Relaxed structures: P6/mmm AlB2(10-12) on P4/mbm Nb3Si2(100)

5 cells of AlB2(10-12) on 4 of Nb3Si2(100), with [4-2-2-3] along [001]; the film is strained by +3.0% and −0.2% in the plane and −0.6% along its normal. The learned potential PET-MAD placed the film on the substrate, for up to three pairs of terminations. DFT then relaxed up to 6 Å on each side of the interface, with the rest of the substrate held and the rest of the film rigid, and the same atoms of each slab alone.

The interface (40 Al, 80 B, 48 Nb and 32 Si atoms), relaxed in r2SCAN+rVV10:
200
Lattice="6.9948 0 0 0 13.4395 0 0 0 38.4" pbc="T T F"
Si 0.002 2.486 7.235
Si 3.499 2.486 7.235
Si 0.002 9.206 7.235
Si 3.499 9.206 7.235
Nb 1.75 4.305 7.789
Nb 5.248 4.305 7.789
Nb 1.75 11.025 7.789
Nb 5.248 11.025 7.789
Nb 1.748 1.18 8.682
Nb 5.246 1.18 8.682
Nb 1.748 7.9 8.682
Nb 5.246 7.9 8.682
Si 0.002 5.9 8.803
Si 3.499 5.9 8.803
Si 0.002 12.62 8.803
Si 3.499 12.62 8.803
Nb 0.002 3.363 9.793
Nb 3.499 3.363 9.793
Nb 0.002 10.083 9.793
Nb 3.499 10.083 9.793
Si 3.496 0.83 10.607
Si 6.994 0.83 10.607
Si 3.496 7.55 10.607
Si 6.994 7.55 10.607
Nb 1.748 5.587 10.96
Nb 5.246 5.587 10.96
Nb 1.748 12.307 10.96
Nb 5.246 12.307 10.96
Nb 1.748 2.194 11.99
Nb 5.246 2.194 11.99
Nb 1.748 8.914 11.99
Nb 5.246 8.914 11.99
Si 0 4.215 12.27
Si 3.497 4.215 12.27
Si 0 10.934 12.27
Si 3.497 10.934 12.27
Nb 0 0 13.125
Nb 3.497 0 13.125
Nb 0 6.72 13.125
Nb 3.497 6.72 13.125
Si 0 2.505 13.98
Si 3.497 2.505 13.98
Si 0 9.225 13.98
Si 3.497 9.225 13.98
Nb 1.749 4.514 14.279
Nb 5.246 4.514 14.279
Nb 1.749 11.233 14.279
Nb 5.246 11.233 14.279
Nb 1.741 1.113 15.276
Nb 5.238 1.114 15.297
Nb 1.77 7.876 15.346
Nb 5.24 7.885 15.35
Si 0.021 5.875 15.621
Si 3.507 5.896 15.643
Si 3.505 12.542 15.639
Si 6.969 12.572 15.631
Nb 0.022 3.353 16.461
Nb 3.494 3.363 16.481
Nb 3.517 10.046 16.569
Nb 6.968 10.099 16.559
Si 3.457 0.821 17.286
Si 6.921 7.592 17.324
Si 6.993 0.793 17.35
Si 3.583 7.509 17.538
Nb 1.722 12.259 17.547
Nb 1.796 5.528 17.559
Nb 5.272 5.501 17.554
Nb 5.199 12.237 17.685
Nb 5.219 2.238 18.396
Nb 1.723 2.275 18.475
Nb 1.706 8.949 18.498
Si 6.961 4.127 19.067
Si 3.608 4.169 19.115
Nb 5.178 9.053 19.104
Si 0.153 11.046 19.167
Si 3.32 10.95 19.224
Nb 0.093 6.613 19.672
Nb 3.207 0.081 19.812
Nb 0.045 0.403 20.044
Nb 3.635 6.522 20.227
Al 5.371 11.883 20.787
B 1.79 1.895 20.933
Al 4.198 2.225 20.88
B 4.221 10.037 20.905
B 0.19 4.781 20.989
B 5.73 7.536 21.047
Al 0.462 9.193 20.984
B 0.35 2.975 21.101
B 5.787 5.78 21.4
B 4.392 8.439 21.429
Al 2.348 4.161 21.458
B 3.188 11.282 21.47
B 1.818 0.302 21.613
B 3.611 13.015 21.876
Al 1.204 6.729 21.98
B 6.047 2.319 22.186
B 4.518 5.071 22.237
B 3.143 7.736 22.346
B 1.776 10.432 22.305
B 0.359 13.032 22.27
B 6.044 0.666 22.655
B 4.6 3.361 22.685
B 3.196 6.048 22.741
B 0.343 11.343 22.706
B 1.806 8.75 22.799
Al 1.18 1.722 23.136
Al 6.639 4.345 23.085
Al 3.948 9.814 23.131
Al 5.29 7.153 23.178
Al 2.295 12.349 23.313
B 4.558 13.395 23.464
B 6.032 10.712 23.642
B 3.287 2.686 23.671
B 1.864 5.357 23.663
B 0.472 8.075 23.706
B 1.914 3.691 24.074
B 0.51 6.382 24.115
B 6.092 9.057 24.133
B 3.318 1.051 24.163
B 4.733 11.745 24.17
Al 5.39 2.012 24.405
Al 6.69 12.789 24.415
Al 4.026 4.706 24.491
Al 1.149 10.09 24.507
Al 2.652 7.43 24.56
B 1.982 0.365 25.041
B 0.575 3.03 24.989
B 6.161 5.709 24.991
B 4.776 8.404 25.044
B 3.378 11.098 25.018
B 0.605 1.356 25.435
B 6.212 4.032 25.435
B 4.818 6.727 25.47
B 3.416 9.418 25.466
B 2.016 12.11 25.479
Al 2.764 2.361 25.903
Al 1.365 5.049 25.903
Al 6.961 7.736 25.903
Al 5.562 10.424 25.903
Al 4.163 13.112 25.903
B 6.295 0.702 26.359
B 4.896 3.39 26.359
B 3.497 6.077 26.359
B 2.098 8.765 26.359
B 0.699 11.453 26.359
B 4.954 1.715 26.824
B 3.555 4.403 26.824
B 2.156 7.091 26.824
B 0.757 9.779 26.824
B 6.353 12.467 26.824
Al 1.51 0.034 27.276
Al 0.111 2.722 27.276
Al 5.707 5.41 27.276
Al 4.308 8.098 27.276
Al 2.909 10.786 27.276
B 3.61 1.052 27.697
B 2.211 3.74 27.697
B 0.812 6.427 27.697
B 6.408 9.115 27.697
B 5.009 11.803 27.697
B 2.259 2.068 28.137
B 0.861 4.756 28.137
B 6.456 7.443 28.137
B 5.058 10.131 28.137
B 3.658 12.819 28.137
Al 5.85 0.393 28.602
Al 4.451 3.08 28.602
Al 3.052 5.768 28.602
Al 1.653 8.456 28.602
Al 0.254 11.144 28.602
B 0.975 1.419 29.097
B 6.571 4.107 29.097
B 5.172 6.795 29.097
B 3.773 9.482 29.097
B 2.374 12.17 29.097
B 6.657 2.446 29.579
B 5.258 5.134 29.579
B 3.859 7.822 29.579
B 2.46 10.51 29.579
B 1.061 13.198 29.579
Al 3.279 0.691 30.116
Al 1.88 3.379 30.116
Al 0.481 6.066 30.116
Al 6.077 8.754 30.116
Al 4.678 11.442 30.116
B 5.281 1.726 30.445
B 3.882 4.414 30.445
B 2.483 7.101 30.445
B 1.084 9.789 30.445
B 6.68 12.477 30.445
B 5.312 0.03 30.713
B 3.913 2.718 30.713
B 2.514 5.406 30.713
B 1.115 8.093 30.713
B 6.711 10.781 30.713
Al 0.289 1.057 31.377
Al 5.885 3.745 31.377
Al 4.486 6.433 31.377
Al 3.087 9.121 31.377
Al 1.688 11.809 31.377

The strained slab of P6/mmm AlB2(10-12) alone (40 Al and 80 B atoms), relaxed in r2SCAN+rVV10:
120
Lattice="6.9948 0 0 0 13.4395 0 0 0 24" pbc="T T F"
B 1.785 2.158 6.889
B 0.386 4.846 6.889
B 5.981 7.534 6.889
B 4.582 10.222 6.889
B 3.183 12.91 6.889
B 1.8 0.449 7.18
B 0.401 3.136 7.18
B 5.997 5.825 7.18
B 4.598 8.513 7.18
B 3.199 11.201 7.18
Al 3.822 1.499 7.354
Al 2.423 4.187 7.354
Al 1.024 6.875 7.354
Al 6.62 9.563 7.354
Al 5.221 12.251 7.354
B 5.98 2.403 8.006
B 4.582 5.091 8.006
B 3.183 7.779 8.006
B 1.784 10.466 8.006
B 0.385 13.154 8.006
B 6.045 0.732 8.494
B 4.646 3.421 8.495
B 3.247 6.108 8.495
B 1.848 8.796 8.495
B 0.449 11.483 8.495
Al 1.062 1.74 8.882
Al 6.658 4.428 8.882
Al 5.259 7.116 8.882
Al 3.86 9.804 8.882
Al 2.461 12.491 8.882
B 4.753 0.058 9.448
B 3.354 2.746 9.448
B 1.954 5.433 9.449
B 0.555 8.121 9.449
B 6.151 10.809 9.448
B 3.391 1.068 9.88
B 1.993 3.756 9.879
B 0.594 6.444 9.879
B 6.19 9.132 9.879
B 4.791 11.821 9.879
Al 5.476 2.105 10.235
Al 4.077 4.793 10.235
Al 2.678 7.481 10.235
Al 1.279 10.169 10.235
Al 6.875 12.857 10.235
B 2.053 0.413 10.753
B 0.654 3.101 10.752
B 6.25 5.789 10.753
B 4.851 8.477 10.752
B 3.452 11.164 10.752
B 0.7 1.422 11.208
B 6.296 4.11 11.208
B 4.897 6.798 11.208
B 3.498 9.485 11.208
B 2.099 12.173 11.208
Al 2.854 2.424 11.65
Al 1.455 5.111 11.65
Al 0.056 7.799 11.65
Al 5.652 10.487 11.65
Al 4.253 13.175 11.65
B 6.385 0.764 12.106
B 4.986 3.452 12.106
B 3.587 6.14 12.106
B 2.188 8.828 12.106
B 0.789 11.516 12.106
B 5.044 1.778 12.571
B 3.645 4.466 12.571
B 2.246 7.154 12.571
B 0.847 9.842 12.571
B 6.443 12.53 12.571
Al 1.6 0.097 13.023
Al 0.201 2.785 13.023
Al 5.797 5.473 13.023
Al 4.398 8.161 13.023
Al 2.999 10.849 13.023
B 3.7 1.114 13.444
B 2.301 3.802 13.444
B 0.902 6.49 13.444
B 6.498 9.178 13.444
B 5.099 11.866 13.444
B 2.35 2.131 13.884
B 0.951 4.818 13.884
B 6.547 7.506 13.884
B 5.148 10.194 13.884
B 3.749 12.882 13.884
Al 5.94 0.455 14.349
Al 4.541 3.143 14.349
Al 3.142 5.831 14.349
Al 1.743 8.519 14.349
Al 0.344 11.207 14.349
B 1.065 1.482 14.844
B 6.661 4.17 14.844
B 5.262 6.857 14.844
B 3.863 9.545 14.844
B 2.464 12.233 14.844
B 6.747 2.509 15.326
B 5.348 5.197 15.326
B 3.949 7.885 15.326
B 2.55 10.573 15.326
B 1.151 13.261 15.326
Al 3.369 0.753 15.863
Al 1.97 3.441 15.863
Al 0.571 6.129 15.863
Al 6.167 8.817 15.863
Al 4.768 11.505 15.863
B 5.371 1.789 16.192
B 3.972 4.476 16.192
B 2.573 7.164 16.192
B 1.174 9.852 16.192
B 6.77 12.54 16.192
B 5.402 0.093 16.459
B 4.003 2.78 16.459
B 2.604 5.468 16.459
B 1.205 8.156 16.459
B 6.801 10.844 16.459
Al 0.379 1.12 17.123
Al 5.975 3.808 17.123
Al 4.576 6.496 17.123
Al 3.177 9.184 17.123
Al 1.778 11.872 17.123

The interface (40 Al, 80 B, 48 Nb and 32 Si atoms), relaxed in r2SCAN+rVV10:
200
Lattice="6.9948 0 0 0 13.4395 0 0 0 38.4" pbc="T T F"
Si 0.002 2.486 7.241
Si 3.499 2.486 7.241
Si 0.002 9.206 7.241
Si 3.499 9.206 7.241
Nb 1.75 4.305 7.795
Nb 5.248 4.305 7.795
Nb 1.75 11.025 7.795
Nb 5.248 11.025 7.795
Nb 1.748 1.18 8.688
Nb 5.246 1.18 8.688
Nb 1.748 7.9 8.688
Nb 5.246 7.9 8.688
Si 0.002 5.9 8.81
Si 3.499 5.9 8.81
Si 0.002 12.62 8.81
Si 3.499 12.62 8.81
Nb 0.002 3.363 9.8
Nb 3.499 3.363 9.8
Nb 0.002 10.083 9.8
Nb 3.499 10.083 9.8
Si 3.496 0.83 10.613
Si 6.994 0.83 10.613
Si 3.496 7.55 10.613
Si 6.994 7.55 10.613
Nb 1.748 5.587 10.966
Nb 5.246 5.587 10.966
Nb 1.748 12.307 10.966
Nb 5.246 12.307 10.966
Nb 1.748 2.194 11.996
Nb 5.246 2.194 11.996
Nb 1.748 8.914 11.996
Nb 5.246 8.914 11.996
Si 0 4.215 12.276
Si 3.497 4.215 12.276
Si 0 10.934 12.276
Si 3.497 10.934 12.276
Nb 0 0 13.131
Nb 3.497 0 13.131
Nb 0 6.72 13.131
Nb 3.497 6.72 13.131
Si 0 2.505 13.986
Si 3.497 2.505 13.986
Si 0 9.225 13.986
Si 3.497 9.225 13.986
Nb 1.749 4.514 14.285
Nb 5.246 4.514 14.285
Nb 1.749 11.233 14.285
Nb 5.246 11.233 14.285
Nb 1.75 7.861 15.324
Nb 5.243 7.871 15.322
Nb 1.752 1.149 15.359
Nb 5.244 1.152 15.362
Si 0.005 5.86 15.618
Si 3.492 5.857 15.619
Si 3.505 12.59 15.671
Si 6.979 12.586 15.656
Nb 3.502 3.327 16.481
Nb 0.004 3.351 16.526
Nb 3.515 10.08 16.541
Nb 6.992 10.083 16.513
Si 3.509 7.536 17.34
Si 6.989 7.572 17.322
Si 0.008 0.843 17.397
Si 3.514 0.828 17.452
Nb 1.745 5.526 17.576
Nb 5.242 5.522 17.566
Nb 1.728 12.274 17.631
Nb 5.251 12.251 17.669
Nb 1.781 8.895 18.593
Nb 5.222 8.98 18.627
Nb 5.272 2.22 18.698
Nb 1.76 2.25 18.68
Si 3.514 4.218 18.952
Si 0.006 4.262 19.078
Si 0.094 10.843 19.09
Si 3.337 10.944 19.148
Nb 6.764 6.698 19.731
Nb 3.671 6.634 19.831
Nb 0.196 13.375 19.901
Nb 3.207 0.097 20.021
Al 5.161 11.563 20.622
Al 4.011 2.991 20.985
Al 0.427 8.826 21.019
Al 3.275 9.078 21.016
Al 6.966 2.813 21.066
B 5.154 7.724 21.406
Al 5.342 0.737 21.508
B 2.105 2.255 21.503
Al 1.529 6.002 21.515
B 3.604 5.013 21.649
Al 5.726 5.381 21.849
B 6.55 10.439 21.938
B 1.226 12.943 21.85
B 2.339 3.919 22.146
B 5.214 9.401 22.108
B 0.973 1.178 22.186
B 3.798 6.66 22.191
B 6.671 12.113 22.181
Al 1.636 10.898 22.546
Al 3.15 0.121 22.734
B 3.842 10.012 23.045
B 6.639 1.892 23.138
B 1.114 4.572 23.165
B 2.497 7.308 23.159
B 5.356 12.672 23.274
B 6.672 3.619 23.449
B 2.513 8.976 23.544
B 3.993 11.64 23.641
B 5.312 0.911 23.672
B 1.201 6.259 23.658
Al 4.828 7.86 23.778
Al 1.894 2.579 23.888
Al 3.348 5.214 23.936
Al 6.007 10.585 24.013
Al 0.481 13.334 23.994
B 5.389 4.267 24.442
B 3.962 1.588 24.491
B 6.828 6.942 24.495
B 1.203 9.647 24.465
B 2.666 12.298 24.57
B 4.027 3.265 24.907
B 5.464 5.937 24.931
B 6.849 8.62 24.916
B 2.648 0.555 24.954
B 1.28 11.315 24.957
Al 6.123 2.292 25.302
Al 0.54 4.912 25.323
Al 1.965 7.606 25.323
Al 3.372 10.254 25.342
Al 4.799 12.986 25.415
B 1.303 1.24 25.799
B 2.729 3.925 25.847
B 4.133 6.612 25.809
B 5.521 9.295 25.822
B 6.931 11.986 25.821
B 6.972 0.227 26.275
B 1.376 2.914 26.275
B 2.775 5.602 26.275
B 4.174 8.29 26.275
B 5.573 10.978 26.275
Al 3.503 1.891 26.736
Al 4.902 4.579 26.736
Al 6.301 7.267 26.736
Al 0.705 9.955 26.736
Al 2.104 12.642 26.736
B 5.659 0.885 27.179
B 0.063 3.573 27.179
B 1.462 6.26 27.179
B 2.861 8.948 27.179
B 4.26 11.636 27.179
B 5.711 2.556 27.657
B 0.115 5.244 27.657
B 1.514 7.932 27.657
B 2.913 10.62 27.657
B 4.312 13.307 27.657
Al 0.864 1.543 28.114
Al 2.263 4.231 28.114
Al 3.662 6.919 28.114
Al 5.061 9.607 28.114
Al 6.46 12.295 28.114
B 2.952 0.522 28.502
B 4.351 3.21 28.502
B 5.75 5.897 28.502
B 0.154 8.585 28.502
B 1.553 11.273 28.502
B 2.997 2.199 28.937
B 4.396 4.887 28.937
B 5.795 7.575 28.937
B 0.199 10.262 28.937
B 1.598 12.95 28.937
Al 5.305 1.149 29.461
Al 6.704 3.837 29.461
Al 1.108 6.525 29.461
Al 2.507 9.213 29.461
Al 3.906 11.901 29.461
B 0.333 0.15 29.939
B 1.732 2.838 29.939
B 3.131 5.526 29.939
B 4.53 8.214 29.939
B 5.929 10.902 29.939
B 0.426 1.807 30.425
B 1.825 4.494 30.425
B 3.224 7.182 30.425
B 4.623 9.87 30.425
B 6.022 12.558 30.425
Al 2.603 0.823 30.816
Al 4.002 3.511 30.816
Al 5.401 6.199 30.816
Al 6.8 8.887 30.816
Al 1.204 11.575 30.816
B 6.017 2.519 31.27
B 0.421 5.207 31.27
B 1.82 7.895 31.27
B 3.219 10.583 31.27
B 4.618 13.271 31.27
B 4.642 1.523 31.506
B 6.041 4.211 31.506
B 0.445 6.899 31.506
B 1.844 9.587 31.506
B 3.243 12.274 31.506

The strained slab of P6/mmm AlB2(10-12) alone (40 Al and 80 B atoms), relaxed in r2SCAN+rVV10:
120
Lattice="6.9948 0 0 0 13.4395 0 0 0 24" pbc="T T F"
Al 4.236 2.68 6.762
Al 5.637 5.366 6.758
Al 0.041 8.054 6.758
Al 1.44 10.741 6.757
Al 2.84 13.431 6.757
Al 5.802 0.419 7.075
Al 0.205 3.107 7.075
Al 1.605 5.796 7.075
Al 3.003 8.482 7.076
Al 4.403 11.172 7.075
B 2.225 2.015 7.204
B 3.624 4.703 7.205
B 5.023 7.39 7.204
B 6.421 10.079 7.203
B 0.826 12.767 7.204
B 1.021 0.934 7.762
B 2.419 3.622 7.76
B 3.818 6.31 7.762
B 5.217 8.998 7.761
B 6.617 11.685 7.761
B 6.801 1.571 8.829
B 1.203 4.259 8.827
B 2.603 6.947 8.828
B 4.002 9.635 8.828
B 5.401 12.323 8.828
B 5.43 0.578 9.239
B 6.829 3.266 9.239
B 1.232 5.954 9.237
B 2.631 8.642 9.238
B 4.03 11.33 9.237
Al 2.048 2.186 9.56
Al 3.448 4.875 9.561
Al 4.848 7.562 9.559
Al 6.247 10.249 9.559
Al 0.651 12.937 9.56
B 4.087 1.25 10.11
B 5.485 3.938 10.11
B 6.884 6.626 10.109
B 1.288 9.314 10.109
B 2.687 12.002 10.109
B 2.739 0.235 10.556
B 4.138 2.923 10.557
B 5.536 5.611 10.556
B 6.935 8.299 10.556
B 1.34 10.987 10.556
Al 0.614 4.598 10.949
Al 2.013 7.286 10.95
Al 3.412 9.973 10.949
Al 4.811 12.661 10.95
Al 6.211 1.909 10.951
B 1.409 0.911 11.467
B 2.808 3.599 11.466
B 4.207 6.287 11.466
B 5.606 8.975 11.466
B 0.01 11.662 11.467
B 1.449 2.597 11.894
B 2.848 5.285 11.894
B 4.247 7.973 11.894
B 5.646 10.661 11.894
B 0.05 13.348 11.894
Al 3.576 1.573 12.355
Al 4.975 4.261 12.355
Al 6.374 6.949 12.355
Al 0.778 9.637 12.355
Al 2.178 12.325 12.355
B 5.732 0.567 12.798
B 0.136 3.255 12.798
B 1.535 5.943 12.798
B 2.934 8.631 12.798
B 4.333 11.319 12.798
B 5.784 2.238 13.276
B 0.188 4.926 13.276
B 1.587 7.614 13.276
B 2.986 10.302 13.276
B 4.385 12.99 13.276
Al 0.937 1.226 13.734
Al 2.336 3.914 13.734
Al 3.735 6.602 13.734
Al 5.134 9.289 13.734
Al 6.533 11.977 13.734
B 3.025 0.204 14.121
B 4.424 2.892 14.121
B 5.823 5.58 14.121
B 0.227 8.268 14.121
B 1.626 10.956 14.121
B 3.07 1.881 14.556
B 4.469 4.569 14.556
B 5.868 7.257 14.556
B 0.272 9.945 14.556
B 1.671 12.633 14.556
Al 5.378 0.832 15.08
Al 6.777 3.52 15.08
Al 1.181 6.208 15.08
Al 2.58 8.896 15.08
Al 3.979 11.583 15.08
B 1.805 2.52 15.558
B 3.204 5.208 15.558
B 4.603 7.896 15.558
B 6.002 10.584 15.558
B 0.406 13.272 15.558
B 0.499 1.489 16.044
B 1.898 4.177 16.044
B 3.297 6.865 16.044
B 4.696 9.553 16.044
B 6.095 12.241 16.044
Al 2.676 0.506 16.436
Al 4.075 3.194 16.436
Al 5.474 5.882 16.436
Al 6.873 8.57 16.436
Al 1.277 11.257 16.436
B 6.09 2.202 16.89
B 0.494 4.89 16.89
B 1.893 7.578 16.89
B 3.292 10.266 16.89
B 4.691 12.953 16.89
B 4.715 1.206 17.125
B 6.114 3.893 17.125
B 0.518 6.581 17.125
B 1.917 9.269 17.125
B 3.316 11.957 17.125

The interface (40 Al, 80 B, 48 Nb and 32 Si atoms), relaxed in r2SCAN+rVV10:
200
Lattice="6.9948 0 0 0 13.4395 0 0 0 38.4" pbc="T T F"
Nb 1.748 1.27 7.42
Nb 5.245 1.27 7.42
Nb 1.748 7.99 7.42
Nb 5.245 7.99 7.42
Si 3.496 5.93 7.46
Si 6.993 5.93 7.46
Si 3.496 12.65 7.46
Si 6.993 12.65 7.46
Nb 3.496 3.372 8.321
Nb 6.993 3.372 8.321
Nb 3.496 10.092 8.321
Nb 6.993 10.092 8.321
Si 3.496 0.862 9.223
Si 6.994 0.862 9.223
Si 3.496 7.582 9.223
Si 6.994 7.582 9.223
Nb 1.749 5.603 9.552
Nb 5.246 5.603 9.552
Nb 1.749 12.323 9.552
Nb 5.246 12.323 9.552
Nb 1.748 2.197 10.569
Nb 5.245 2.197 10.569
Nb 1.748 8.917 10.569
Nb 5.245 8.917 10.569
Si 3.496 4.182 10.826
Si 6.994 4.182 10.826
Si 3.496 10.902 10.826
Si 6.994 10.902 10.826
Nb 3.495 6.71 11.701
Nb 6.993 6.71 11.701
Nb 3.495 13.43 11.701
Nb 6.993 13.43 11.701
Si 0 2.505 12.542
Si 3.497 2.505 12.542
Si 0 9.225 12.542
Si 3.497 9.225 12.542
Nb 1.749 4.514 12.841
Nb 5.246 4.514 12.841
Nb 1.749 11.233 12.841
Nb 5.246 11.233 12.841
Nb 1.749 1.154 13.893
Nb 5.246 1.154 13.893
Nb 1.749 7.874 13.893
Nb 5.246 7.874 13.893
Si 0 5.865 14.192
Si 3.497 5.865 14.192
Si 0 12.584 14.192
Si 3.497 12.584 14.192
Nb 6.981 3.355 15.042
Nb 3.477 3.376 15.053
Nb 0.007 10.04 15.06
Nb 3.519 10.037 15.057
Si 3.49 0.841 15.88
Si 6.992 0.82 15.882
Si 3.523 7.522 16.035
Si 0.005 7.525 16.05
Nb 1.788 12.277 16.146
Nb 5.272 12.266 16.144
Nb 1.718 5.586 16.201
Nb 5.235 5.556 16.188
Nb 1.712 2.224 17.099
Nb 5.229 2.206 17.126
Nb 1.798 8.996 17.223
Nb 5.285 8.958 17.268
Si 6.951 4.223 17.546
Si 3.569 10.926 17.519
Si 0.049 10.963 17.512
Si 3.42 4.312 17.575
Nb 0.059 0.029 18.38
Nb 3.579 0.033 18.381
Nb 3.503 6.88 18.742
Si 3.447 2.439 19.041
Nb 6.956 6.802 19.028
Si 0.326 9.375 19.338
Nb 5.211 4.303 19.39
Nb 5.301 11.346 19.411
Nb 1.937 11.546 19.357
Si 6.728 2.293 19.509
Nb 1.516 4.227 19.484
Si 3.29 9.428 19.557
Al 1.81 0.987 20.411
Al 5.348 8.546 20.457
Al 5.654 0.307 20.678
B 3.632 12.963 20.949
B 6.692 5.119 21.126
Al 1.777 6.143 21.135
Al 4.535 6.132 21.1
B 0.703 7.97 21.095
B 5.284 2.44 21.195
Al 3.25 3.514 21.242
Al 0.164 11.456 21.261
B 2.378 10.283 21.389
B 3.924 1.286 21.657
B 6.631 6.779 21.699
B 5.399 4.047 21.83
B 2.433 11.987 21.75
B 1.007 9.404 21.931
Al 0.553 3.078 22.025
Al 4.523 10.869 22.05
Al 3.048 8.313 22.131
B 2.69 1.913 22.739
B 5.333 7.389 22.735
B 1.175 12.721 22.767
B 4.084 4.673 22.884
B 6.753 10.046 22.887
B 1.236 0.989 23.069
B 4.016 6.355 23.227
B 5.373 9.062 23.198
B 2.727 3.603 23.289
B 6.834 11.73 23.33
Al 3.441 13.34 23.441
Al 6.315 5.318 23.532
Al 0.515 7.946 23.497
Al 4.892 2.568 23.596
Al 1.951 10.672 23.641
B 6.929 1.636 24.057
B 1.338 4.294 24.085
B 2.661 7.024 24.071
B 4.069 9.698 24.12
B 5.471 12.399 24.098
B 5.55 0.63 24.52
B 1.344 5.99 24.509
B 4.127 11.385 24.527
B 6.979 3.295 24.558
B 2.725 8.694 24.551
Al 0.659 13.088 24.944
Al 2.088 2.258 24.976
Al 3.471 4.999 24.989
Al 4.871 7.692 24.969
Al 6.25 10.365 25.024
B 5.646 3.985 25.437
B 0.024 6.672 25.431
B 2.81 12.06 25.417
B 4.244 1.298 25.455
B 1.427 9.358 25.467
B 2.88 0.289 25.893
B 4.279 2.977 25.893
B 5.678 5.664 25.893
B 0.082 8.352 25.893
B 1.481 11.04 25.893
Al 6.406 1.953 26.353
Al 0.81 4.641 26.353
Al 2.209 7.329 26.353
Al 3.608 10.017 26.353
Al 5.007 12.705 26.353
B 1.567 0.947 26.797
B 2.966 3.635 26.797
B 4.365 6.323 26.797
B 5.764 9.011 26.797
B 0.168 11.698 26.797
B 1.618 2.618 27.274
B 3.017 5.306 27.274
B 4.416 7.994 27.274
B 5.815 10.682 27.274
B 0.219 13.37 27.274
Al 3.766 1.605 27.732
Al 5.165 4.293 27.732
Al 6.564 6.981 27.732
Al 0.968 9.669 27.732
Al 2.367 12.357 27.732
B 5.854 0.584 28.119
B 0.259 3.272 28.119
B 1.658 5.96 28.119
B 3.057 8.648 28.119
B 4.455 11.335 28.119
B 5.899 2.261 28.554
B 0.303 4.949 28.554
B 1.702 7.637 28.554
B 3.101 10.325 28.554
B 4.5 13.013 28.554
Al 1.213 1.212 29.078
Al 2.611 3.9 29.078
Al 4.011 6.587 29.078
Al 5.409 9.275 29.078
Al 6.808 11.963 29.078
B 3.236 0.212 29.556
B 4.635 2.9 29.556
B 6.034 5.588 29.556
B 0.438 8.276 29.556
B 1.837 10.964 29.556
B 3.329 1.869 30.043
B 4.728 4.557 30.043
B 6.127 7.245 30.043
B 0.531 9.932 30.043
B 1.93 12.62 30.043
Al 5.506 0.886 30.434
Al 6.905 3.574 30.434
Al 1.309 6.261 30.434
Al 2.708 8.949 30.434
Al 4.107 11.637 30.434
B 1.924 2.582 30.888
B 3.323 5.269 30.888
B 4.722 7.957 30.888
B 6.121 10.645 30.888
B 0.525 13.333 30.888
B 0.55 1.585 31.123
B 1.949 4.273 31.123
B 3.348 6.961 31.123
B 4.747 9.649 31.123
B 6.146 12.337 31.123
